Relaxed structures from a DFT study of an adlayer of cod on Al-terminated θ-CuAl2(001)

They can include metastable forms and reference structures, such as a clean host or a free molecule. Learned potentials proposed many of the starting structures, and made any amorphous part.

A slab (Al80C64Cu30H96), relaxed in rev-vdW-DF2 with the first 60 atoms held:
270
Lattice="13.5152 0 0 0 13.5152 0 0 0 27.5" pbc="T T F"
Al 2.275 0.068 6
Al 5.474 0.428 6
Al 13.447 2.275 6
Al 3.131 2.635 6
Al 7.681 2.771 6
Al 10.88 3.131 6
Al 5.338 4.978 6
Al 8.537 5.338 6
Al 13.087 5.474 6
Al 2.771 5.834 6
Al 10.744 7.681 6
Al 0.428 8.041 6
Al 4.978 8.177 6
Al 8.177 8.537 6
Al 2.635 10.384 6
Al 5.834 10.744 6
Al 10.384 10.88 6
Al 0.068 11.24 6
Al 8.041 13.087 6
Al 11.24 13.447 6
Cu 0 0 7.218
Cu 9.461 1.352 7.218
Cu 5.406 2.703 7.218
Cu 1.352 4.055 7.218
Cu 10.812 5.406 7.218
Cu 6.758 6.758 7.218
Cu 2.703 8.109 7.218
Cu 12.164 9.461 7.218
Cu 8.109 10.812 7.218
Cu 4.055 12.164 7.218
Al 3.987 0.924 8.435
Al 7.186 1.284 8.435
Al 11.736 1.419 8.435
Al 1.419 1.779 8.435
Al 9.393 3.627 8.435
Al 12.591 3.987 8.435
Al 3.627 4.122 8.435
Al 6.826 4.482 8.435
Al 1.284 6.33 8.435
Al 4.482 6.69 8.435
Al 9.033 6.826 8.435
Al 12.232 7.186 8.435
Al 6.69 9.033 8.435
Al 9.889 9.393 8.435
Al 0.924 9.529 8.435
Al 4.122 9.889 8.435
Al 12.096 11.736 8.435
Al 1.779 12.096 8.435
Al 6.33 12.232 8.435
Al 9.529 12.591 8.435
Cu 0 0 9.653
Cu 9.461 1.352 9.653
Cu 5.406 2.703 9.653
Cu 1.352 4.055 9.653
Cu 10.812 5.406 9.653
Cu 6.758 6.758 9.653
Cu 2.703 8.109 9.653
Cu 12.164 9.461 9.653
Cu 8.109 10.812 9.653
Cu 4.055 12.164 9.653
Al 4.987 8.278 10.682
Al 0.133 11.218 10.729
Al 5.552 0.382 10.827
Al 13.394 2.276 10.843
Al 3.092 2.539 10.826
Al 10.874 3.108 10.848
Al 5.27 5.009 10.755
Al 8.546 5.273 10.787
Al 13.09 5.476 10.778
Al 0.478 8.06 10.796
Al 5.879 10.822 10.823
Al 10.4 10.902 10.788
Al 2.291 0.031 10.88
Al 7.71 2.683 10.866
Al 2.671 5.883 10.919
Al 10.724 7.712 10.856
Al 8.177 8.564 10.873
Al 2.703 10.335 10.87
Al 11.234 13.432 10.856
Al 8.094 13.06 11.016
Cu 5.387 2.659 12.055
Cu 10.795 5.364 12.119
Cu 6.756 6.757 12.061
Cu 12.307 9.502 12.095
Cu 13.465 13.43 12.073
Cu 1.312 4.036 12.173
Cu 2.644 8.155 12.184
Cu 8.15 10.775 12.174
Cu 4.087 12.079 12.186
Cu 9.54 1.264 12.31
Al 3.712 4.213 12.9
Al 7.023 4.395 12.858
Al 4.505 6.755 12.921
Al 12.509 7.197 12.878
Al 6.257 9.12 12.944
Al 1.712 11.829 12.916
Al 1.32 1.71 13.041
Al 9.03 6.936 12.976
Al 4.315 0.763 13.25
Al 10.242 9.898 13.304
Al 7.192 1.522 13.409
Al 10.236 3.262 13.53
Al 12.746 4.645 13.506
Al 1.467 6.237 13.479
Al 12.577 11.539 13.528
Al 6.258 11.932 13.454
Al 9.26 12.612 13.637
Al 11.787 0.644 13.713
Al 0.837 9.28 13.693
Al 3.718 9.947 13.747
C 4.034 5.63 14.676
C 7.236 3.877 14.829
H 6.068 6.438 14.759
C 9.219 7.693 14.839
C 2.006 1.386 14.905
H 7.959 5.828 14.907
H 11.661 7.154 14.858
C 3.507 1.2 15.036
H 6.196 4.178 15.046
H 4.06 4.545 14.967
H 2.858 7.288 15.035
H 7.359 8.762 14.953
C 10.274 8.775 14.967
H 9.217 4.663 15.123
C 2.702 6.204 15.094
H 1.508 0.44 15.19
H 3.959 2.197 15.213
H 1.828 3.471 15.197
C 7.308 2.429 15.255
H 11.97 2.462 15.252
H 11.076 5.361 15.312
H 9.619 6.792 15.331
H 8.627 11.043 15.269
C 11.176 3.215 15.411
C 11.847 4.574 15.388
C 8.183 4.896 15.437
H 12.434 8.616 15.4
C 6.904 12.254 15.404
H 8.342 2.119 15.461
C 5.231 6.277 15.459
C 11.494 8.059 15.492
H 2.322 11.188 15.466
C 8.41 12.116 15.463
C 12.61 12.129 15.54
C 7.973 8.069 15.579
C 2.684 10.142 15.582
H 6.663 13.306 15.612
C 12.129 0.039 15.701
H 0.399 2.579 15.668
C 1.494 2.555 15.723
H 7.351 7.195 15.743
H 1.792 8.193 15.696
C 1.443 9.229 15.676
H 9.968 9.482 15.749
H 4.073 8.097 15.752
H 0.172 12.079 15.793
H 11.048 0.015 15.912
H 10.783 11.133 15.918
H 4.901 13.365 15.908
H 5.755 8.31 15.95
H 12.177 10.129 16.011
H 6.222 10.31 15.96
C 3.907 0.227 16.144
H 0.293 4.413 16.089
H 3.233 12.873 16.077
H 5.418 2.589 16.21
H 5.608 5.559 16.195
H 13.181 6.017 16.163
C 4.955 7.606 16.181
H 5.076 11.589 16.248
C 11.804 11.098 16.314
H 1.773 4.883 16.417
C 12.927 4.97 16.387
C 6.135 11.337 16.355
H 10.229 1.632 16.454
C 6.409 2.184 16.46
H 9.308 3.088 16.484
C 2.288 5.827 16.511
H 6.267 1.113 16.631
C 10.322 2.719 16.593
H 8.304 9.852 16.691
H 10.064 12.609 16.713
H 0.396 0.547 16.762
H 12.704 1.821 16.81
H 10.997 6.441 16.839
H 4.479 10.017 16.83
C 12.838 0.736 16.86
H 1.521 6.533 16.853
C 11.318 7.491 16.927
C 8.13 8.791 16.919
H 13.187 9.09 16.91
C 3.401 10.038 16.939
C 9.006 12.411 16.851
C 8.274 5.201 16.953
C 0.701 9.416 17.02
H 8.295 0.914 17.094
H 3.06 2.959 17.111
H 8.834 6.139 17.065
C 1.986 2.727 17.183
H 0.639 10.487 17.238
H 4.017 4.803 17.307
H 8.919 4.45 17.406
H 12.315 7.42 17.379
H 7.14 8.772 17.392
H 3.169 9.057 17.35
H 8.993 11.494 17.461
C 3.98 0.703 17.62
H 4.401 1.716 17.635
H 1.508 3.628 17.575
C 8.53 0.052 17.729
C 3.284 5.553 17.658
C 4.786 7.547 17.673
H 2.189 11.721 17.654
C 6.814 2.777 17.848
C 7.045 5.266 17.789
C 12.885 4.79 17.939
C 11.664 11.076 17.871
C 6.431 11.217 17.884
H 7.904 2.702 17.973
C 10.406 8.064 17.976
C 9.121 8.444 17.988
H 7.361 10.664 18.03
C 3.025 11.087 18.001
H 4.727 0.079 18.125
C 10.695 2.918 18.09
H 13.137 3.736 18.147
H 6.702 6.245 18.127
H 1.803 7.797 18.057
H 11.307 10.069 18.116
C 1.806 1.673 18.217
H 11.712 2.554 18.244
C 6.382 4.171 18.18
H 10.843 11.742 18.165
H 3.861 11.779 18.152
H 11.353 0.105 18.328
C 12.434 0.317 18.304
H 9.411 0.38 18.309
H 0.212 5.383 18.336
C 4.017 6.673 18.32
H 5.296 8.317 18.26
C 1.167 8.659 18.314
H 5.65 10.55 18.284
C 2.729 0.733 18.426
H 2.708 5.026 18.436
H 6.377 2.11 18.602
H 10.041 2.231 18.651
C 10.618 4.26 18.75
C 11.647 5.111 18.708
C 12.819 11.427 18.742
C 7.451 13.364 18.742
H 5.504 4.282 18.823
H 0.265 8.201 18.762
C 6.524 12.405 18.792
H 0.93 1.735 18.864
C 13.182 12.698 18.924
H 12.57 1.185 18.964
H 10.862 8.032 18.973
H 8.738 8.697 18.985
H 2.601 0.003 19.228
H 11.603 6.044 19.273
C 2.664 10.461 19.318
H 13.347 10.641 19.279
H 9.737 4.504 19.352
H 3.951 6.742 19.411
C 1.858 9.4 19.432
H 7.446 0.59 19.548
H 5.829 12.421 19.639
H 0.502 12.934 19.588
H 3.084 10.899 20.23
H 1.675 8.995 20.433
